Relaxed crystal structures

Nd2AlO3N (I4mm), relaxed in PBE:
{"group": "I4mm", "cell": {"a": 3.736, "c": 12.618}, "sites": [["Nd", "2a", 0, 0, 0], ["Nd", "2a", 0, 0, 0.2889], ["Al", "2a", 0, 0, 0.6515], ["O", "2a", 0, 0, 0.4777], ["O", "4b", 0, 0.5, 0.138], ["N", "2a", 0, 0, 0.8114]]}

Al3O3N (R-3m), relaxed in PBE:
{"group": "R-3m", "cell": {"a": 5.671, "c": 14.095}, "sites": [["Al", "3b", 0, 0, 0.5], ["Al", "9e", 0.5, 0, 0], ["Al", "6c", 0, 0, 0.1332], ["N", "6c", 0, 0, 0.263], ["O", "18h", 0.1752, 0.8248, 0.0843]]}

Al2SiO2N2 (P21/m), relaxed in PBE:
{"group": "P2_1/m", "cell": {"a": 7.592, "b": 3.032, "c": 7.658, "beta": 115.74}, "sites": [["Si", "2e", 0.1686, 0.25, 0.7865], ["Al", "2e", 0.23, 0.25, 0.4078], ["Al", "2e", 0.5871, 0.25, 0.8379], ["N", "2e", 0.3258, 0.25, 0.0251], ["N", "2e", 0.9621, 0.25, 0.2864], ["O", "2e", 0.6771, 0.25, 0.6475], ["O", "2e", 0.323, 0.25, 0.6706]]}

Be6O3N2 (R3m), relaxed in PBE:
{"group": "R3m", "cell": {"a": 2.78, "c": 34.572}, "sites": [["N", "3a", 0, 0, 0], ["N", "3a", 0, 0, 0.1352], ["Be", "3a", 0, 0, 0.6887], ["Be", "3a", 0, 0, 0.0855], ["Be", "3a", 0, 0, 0.802], ["Be", "3a", 0, 0, 0.1849], ["Be", "3a", 0, 0, 0.9156], ["Be", "3a", 0, 0, 0.3115], ["O", "3a", 0, 0, 0.7359], ["O", "3a", 0, 0, 0.8678], ["O", "3a", 0, 0, 0.2641]]}

BeBON (R3m), relaxed in PBE:
{"group": "R3m", "cell": {"a": 2.613, "c": 13.087}, "sites": [["N", "3a", 0, 0, 0], ["B", "3a", 0, 0, 0.3679], ["O", "3a", 0, 0, 0.4889], ["Be", "3a", 0, 0, 0.8693]]}

Be2BO2N (P3m1), relaxed in PBE:
{"group": "P3m1", "cell": {"a": 2.638, "c": 13.151}, "sites": [["N", "1a", 0, 0, 0], ["B", "1b", "1/3", "2/3", 0.0337], ["N", "1b", "1/3", "2/3", 0.1614], ["B", "1c", "2/3", "1/3", 0.1948], ["O", "1c", "2/3", "1/3", 0.3162], ["Be", "1a", 0, 0, 0.3615], ["O", "1a", 0, 0, 0.4843], ["Be", "1b", "1/3", "2/3", 0.5307], ["O", "1b", "1/3", "2/3", 0.6534], ["Be", "1c", "2/3", "1/3", 0.6999], ["O", "1c", "2/3", "1/3", 0.8226], ["Be", "1a", 0, 0, 0.869]]}

Be2BO2N (R3m), relaxed in PBE:
{"group": "R3m", "cell": {"a": 2.638, "c": 39.496}, "sites": [["N", "3a", 0, 0, 0], ["B", "3a", 0, 0, 0.3445], ["N", "3a", 0, 0, 0.3871], ["B", "3a", 0, 0, 0.7315], ["O", "3a", 0, 0, 0.772], ["Be", "3a", 0, 0, 0.1204], ["O", "3a", 0, 0, 0.1614], ["Be", "3a", 0, 0, 0.8435], ["O", "3a", 0, 0, 0.8844], ["Be", "3a", 0, 0, 0.2331], ["O", "3a", 0, 0, 0.274], ["Be", "3a", 0, 0, 0.9562]]}

Be7B3O7N3 (Pmm2), relaxed in PBE:
{"group": "Pmm2", "cell": {"a": 2.645, "b": 13.38, "c": 3.76}, "sites": [["B", "1a", 0, 0, 0.985], ["N", "1c", 0.5, 0, 0.2342], ["B", "2h", 0.5, 0.0929, 0.5016], ["N", "2g", 0, 0.0938, 0.7326], ["Be", "2g", 0, 0.1928, 0.0071], ["O", "2h", 0.5, 0.1919, 0.275], ["Be", "2h", 0.5, 0.296, 0.5245], ["O", "2g", 0, 0.2974, 0.7762], ["Be", "2g", 0, 0.3983, 0.0237], ["O", "2h", 0.5, 0.3977, 0.2763], ["Be", "1d", 0.5, 0.5, 0.524], ["O", "1b", 0, 0.5, 0.7765]]}

Be3B2O3N2 (Cmc21), relaxed in PBE:
{"group": "Cmc2_1", "cell": {"a": 2.624, "b": 23.148, "c": 4.315}, "sites": [["B", "4a", 0, 0.0318, -0.0119], ["N", "4a", 0, 0.0336, 0.3652], ["B", "4a", 0, 0.5625, 0.5], ["N", "4a", 0, 0.5614, 0.8609], ["Be", "4a", 0, 0.6296, -0.0012], ["O", "4a", 0, 0.6277, 0.3871], ["Be", "4a", 0, 0.1639, 0.5102], ["O", "4a", 0, 0.1663, 0.8866], ["Be", "4a", 0, 0.2332, 0.008], ["O", "4a", 0, 0.2312, 0.387]]}

Be2BO2N (P3m1), relaxed in PBE:
{"group": "P3m1", "cell": {"a": 2.638, "c": 19.715}, "sites": [["N", "1a", 0, 0, 0], ["B", "1b", "1/3", "2/3", 0.0226], ["N", "1b", "1/3", "2/3", 0.1075], ["B", "1c", "2/3", "1/3", 0.1301], ["N", "1c", "2/3", "1/3", 0.2149], ["B", "1a", 0, 0, 0.2373], ["O", "1a", 0, 0, 0.3182], ["Be", "1b", "1/3", "2/3", 0.3485], ["O", "1b", "1/3", "2/3", 0.4303], ["Be", "1c", "2/3", "1/3", 0.4614], ["O", "1c", "2/3", "1/3", 0.5431], ["Be", "1a", 0, 0, 0.5742], ["O", "1a", 0, 0, 0.656], ["Be", "1b", "1/3", "2/3", 0.687], ["O", "1b", "1/3", "2/3", 0.7688], ["Be", "1c", "2/3", "1/3", 0.7999], ["O", "1c", "2/3", "1/3", 0.8816], ["Be", "1a", 0, 0, 0.9127]]}
